Relaxed structures: Pm-3n Nb3Au(100) on Pnma CaTiO3(010)

1 cell of Nb3Au(100) on 1 of CaTiO3(010), with [001] along [001]; the film is strained by +4.6% and +3.1% in the plane and −2.4% along its normal. The learned potential PET-MAD placed the film on the substrate, for up to three pairs of terminations. DFT then relaxed up to 6 Å on each side of the interface, with the rest of the substrate held and the rest of the film rigid, and the same atoms of each slab alone.

The interface (5 Au, 10 Ca, 15 Nb, 30 O and 10 Ti atoms), relaxed in r2SCAN+rVV10:
70
Lattice="5.3625 0 0 0 5.4441 0 0 0 43.2" pbc="T T F"
O 3.027 2.587 6.733
O 5.021 5.307 6.733
Ca 2.774 0.259 6.942
Ca 5.277 2.984 6.943
O 1.096 1.595 8.349
O 1.587 4.319 8.349
Ti 0.003 0.055 8.585
Ti 2.682 2.776 8.584
O 3.775 1.091 8.898
O 4.27 3.814 8.896
O 0.396 0.098 10.544
O 2.286 2.821 10.545
Ca 5.337 2.506 10.57
Ca 2.708 5.226 10.57
O 3.803 1.143 12.127
O 4.24 3.865 12.127
Ti 0 0 12.431
Ti 2.681 2.722 12.431
O 1.122 1.579 12.735
O 1.559 4.302 12.735
Ca 2.637 0.225 14.336
O 3.089 2.623 14.336
Ca 0.044 2.947 14.336
O 4.954 5.345 14.336
O 1.122 1.579 15.937
O 1.559 4.302 15.937
Ti 0 0 16.241
Ti 2.681 2.722 16.241
O 3.803 1.143 16.545
O 4.24 3.865 16.545
O 0.408 0.099 18.146
Ca 5.319 2.497 18.146
O 2.273 2.821 18.146
Ca 2.725 5.219 18.146
O 3.814 1.14 19.743
O 4.25 3.864 19.746
Ti 5.347 0.008 20.043
Ti 2.697 2.722 20.024
O 1.156 1.542 20.362
O 1.546 4.276 20.384
Ca 0.078 2.954 21.796
Ca 2.588 0.225 21.9
O 3.179 2.615 21.945
O 4.878 5.367 22.02
O 1.216 1.532 23.48
O 1.335 4.121 23.522
Ti 2.74 2.803 23.802
Ti 0.028 0.073 23.924
O 4.022 1.447 24.448
O 4.048 4.102 24.439
Nb 0.362 2.794 25.091
Au 0.746 0.061 26.521
Nb 3.294 1.429 26.474
Nb 3.308 4.135 26.493
Nb 0.505 2.779 27.694
Nb 4.517 0.036 28.961
Au 3.205 2.763 29.018
Nb 1.911 0.039 29.095
Nb 0.544 2.781 30.328
Au 0.46 0.055 31.552
Nb 3.137 1.402 31.552
Nb 3.142 4.152 31.552
Nb 0.473 2.775 32.867
Au 3.16 2.77 34.017
Nb 1.835 0.047 34.09
Nb 4.467 0.049 34.09
Nb 0.483 2.764 35.464
Nb 3.14 1.478 36.445
Au 0.467 0.027 36.532
Nb 3.154 4.072 36.452

The strained slab of Pm-3n Nb3Au(100) alone (5 Au and 15 Nb atoms), relaxed in r2SCAN+rVV10:
20
Lattice="5.3625 0 0 0 5.4441 0 0 0 25.6" pbc="T T F"
Nb 0.585 2.767 7.218
Au 0.583 0.047 8.131
Nb 3.266 1.453 8.386
Nb 3.263 4.091 8.385
Nb 0.582 2.769 9.579
Nb 1.979 0.049 10.769
Nb 4.548 0.05 10.769
Au 3.263 2.773 10.897
Nb 0.58 2.776 12.174
Au 0.578 0.052 13.367
Nb 3.254 1.399 13.366
Nb 3.26 4.149 13.367
Nb 0.59 2.772 14.682
Au 3.277 2.767 15.831
Nb 1.952 0.044 15.904
Nb 4.584 0.046 15.904
Nb 0.6 2.761 17.278
Au 0.584 0.025 18.346
Nb 3.257 1.475 18.259
Nb 3.271 4.07 18.266

The interface (5 Au, 10 Ca, 15 Nb, 30 O and 10 Ti atoms), relaxed in r2SCAN+rVV10:
70
Lattice="5.3625 0 0 0 5.4441 0 0 0 44.8" pbc="T T F"
O 3.027 2.587 7.12
O 5.021 5.307 7.12
Ca 2.774 0.259 7.329
Ca 5.277 2.984 7.33
O 1.096 1.595 8.736
O 1.587 4.319 8.736
Ti 0.003 0.055 8.972
Ti 2.682 2.776 8.971
O 3.775 1.091 9.284
O 4.27 3.814 9.283
O 0.396 0.098 10.931
O 2.286 2.821 10.931
Ca 5.337 2.506 10.956
Ca 2.708 5.226 10.957
O 3.803 1.143 12.514
O 4.24 3.865 12.514
Ti 0 0 12.818
Ti 2.681 2.722 12.818
O 1.122 1.579 13.122
O 1.559 4.302 13.122
Ca 2.637 0.225 14.723
O 3.089 2.623 14.723
Ca 0.044 2.947 14.723
O 4.954 5.345 14.723
O 1.122 1.579 16.324
O 1.559 4.302 16.324
Ti 0 0 16.628
Ti 2.681 2.722 16.628
O 3.803 1.143 16.932
O 4.24 3.865 16.932
O 0.408 0.099 18.533
Ca 5.319 2.497 18.533
O 2.273 2.821 18.533
Ca 2.725 5.219 18.533
O 4.289 3.869 20.107
O 3.83 1.179 20.386
Ti 0.04 5.341 20.418
Ti 2.616 2.706 20.457
O 1.667 4.414 20.524
O 1.127 1.631 20.753
Ca 5.229 2.734 22.357
O 2.897 3.1 22.369
O 5.232 5.051 22.352
Ca 2.678 5.433 22.35
O 1.29 1.446 23.744
O 3.961 1.289 23.952
Ti 0.019 0.075 24.194
Ti 2.675 2.602 24.228
O 1.514 4.22 24.529
O 4.174 3.994 24.623
Nb 4.204 4.126 26.599
Nb 1.514 4.205 26.556
Au 0.28 1.479 26.678
Nb 2.916 1.372 27.733
Nb 0.137 0.005 29.099
Nb 0.159 2.801 29.137
Au 2.824 4.097 29.092
Nb 2.867 1.39 30.284
Au 0.179 1.407 31.61
Nb 1.504 4.129 31.611
Nb 4.223 4.125 31.61
Nb 2.859 1.407 32.884
Au 2.864 4.125 34.122
Nb 0.181 0.024 34.203
Nb 0.182 2.789 34.209
Nb 2.873 1.401 35.403
Nb 1.551 4.124 36.607
Nb 4.19 4.127 36.602
Au 0.19 1.4 36.799
Nb 2.864 1.398 37.762

The strained slab of Pm-3n Nb3Au(100) alone (5 Au and 15 Nb atoms), relaxed in r2SCAN+rVV10:
20
Lattice="5.3625 0 0 0 5.4441 0 0 0 25.6" pbc="T T F"
Au 0.225 1.319 7.197
Nb 1.537 4.055 7.312
Nb 4.269 4.053 7.307
Nb 2.908 1.525 8.371
Nb 0.229 2.862 9.647
Nb 0.23 0.045 9.676
Au 2.912 4.221 9.75
Nb 2.907 1.48 10.905
Au 0.226 1.456 12.208
Nb 1.551 4.178 12.209
Nb 4.269 4.175 12.207
Nb 2.906 1.456 13.481
Au 2.911 4.174 14.72
Nb 0.228 0.073 14.801
Nb 0.228 2.838 14.807
Nb 2.919 1.45 16.001
Nb 1.598 4.174 17.205
Nb 4.236 4.176 17.2
Au 0.236 1.449 17.397
Nb 2.91 1.447 18.36

The interface (5 Au, 10 Ca, 15 Nb, 30 O and 10 Ti atoms), relaxed in r2SCAN+rVV10:
70
Lattice="5.3625 0 0 0 5.4441 0 0 0 44.8" pbc="T T F"
O 3.849 1.16 7.128
O 4.197 3.883 7.125
Ti 5.262 0.09 7.483
Ti 2.783 2.813 7.483
O 1.206 1.425 7.649
O 1.479 4.148 7.651
Ca 2.592 0.178 9.152
Ca 0.092 2.899 9.153
O 3.115 2.633 9.289
O 4.931 5.353 9.289
O 1.131 1.59 10.865
O 1.552 4.312 10.866
Ti 2.668 2.653 11.204
Ti 0.013 5.375 11.206
O 3.813 1.172 11.508
O 4.233 3.894 11.508
O 0.408 0.099 13.075
Ca 5.319 2.497 13.075
O 2.273 2.821 13.075
Ca 2.725 5.219 13.075
O 3.803 1.143 14.676
O 4.24 3.865 14.676
Ti 0 0 14.98
Ti 2.681 2.722 14.98
O 1.122 1.579 15.284
O 1.559 4.302 15.284
Ca 2.637 0.225 16.885
O 3.089 2.623 16.885
Ca 0.044 2.947 16.885
O 4.954 5.345 16.885
O 1.122 1.579 18.486
O 1.559 4.302 18.486
Ti 0 0 18.79
Ti 2.681 2.722 18.79
O 3.803 1.143 19.094
O 4.24 3.865 19.094
O 0.4 0.104 20.674
Ca 5.316 2.483 20.664
O 2.271 2.816 20.699
Ca 2.714 5.241 20.68
O 4.258 3.813 22.317
O 3.789 1.137 22.353
Ti 2.67 2.753 22.546
Ti 0.003 0.028 22.675
O 1.137 1.591 22.895
O 1.607 4.308 22.881
Ca 5.353 2.963 24.349
Ca 2.731 0.225 24.406
O 5.008 5.297 24.45
O 2.997 2.651 24.615
Nb 2.758 2.913 26.563
Au 2.699 0.129 27.573
Nb 0.024 4.216 27.696
Nb 0.055 1.593 27.75
Nb 2.682 2.803 29.074
Nb 1.3 0.203 30.191
Nb 4.065 0.206 30.184
Au 5.356 2.95 30.262
Nb 2.674 2.956 31.552
Au 2.682 0.209 32.775
Nb 5.358 1.556 32.775
Nb 0.001 4.306 32.775
Nb 2.694 2.929 34.09
Au 0.018 2.924 35.24
Nb 1.326 0.203 35.312
Nb 4.056 0.201 35.313
Nb 2.704 2.918 36.687
Nb 5.361 1.633 37.668
Nb 0.012 4.227 37.675
Au 2.688 0.181 37.755
